Relaxed crystal structures

TmCoB (P4/nmm), relaxed in r2SCAN:
{"group": "P4/nmm", "origin": 2, "cell": {"a": 3.496, "c": 7.34}, "sites": [["Tm", "2c", 0.25, 0.25, 0.3006], ["Co", "2a", 0.75, 0.25, 0], ["B", "2c", 0.25, 0.25, 0.8675]]}

Tm (P63/mmc), no spin, relaxed in r2SCAN:
{"group": "P6_3/mmc", "cell": {"a": 3.562, "c": 5.51}, "sites": [["Tm", "2c", "1/3", "2/3", 0.25]]}

HfNiBi (F-43m), no spin, relaxed in r2SCAN:
{"group": "F-43m", "cell": {"a": 6.215}, "sites": [["Hf", "4a", 0, 0, 0], ["Ni", "4c", 0.25, 0.25, 0.25], ["Bi", "4b", 0.5, 0.5, 0.5]]}

HfNiPb (F-43m), no spin, relaxed in r2SCAN:
{"group": "F-43m", "cell": {"a": 6.161}, "sites": [["Hf", "4a", 0, 0, 0], ["Ni", "4c", 0.25, 0.25, 0.25], ["Pb", "4b", 0.5, 0.5, 0.5]]}

HfCoPb (F-43m), no spin, relaxed in r2SCAN:
{"group": "F-43m", "cell": {"a": 6.168}, "sites": [["Hf", "4a", 0, 0, 0], ["Co", "4c", 0.25, 0.25, 0.25], ["Pb", "4b", 0.5, 0.5, 0.5]]}
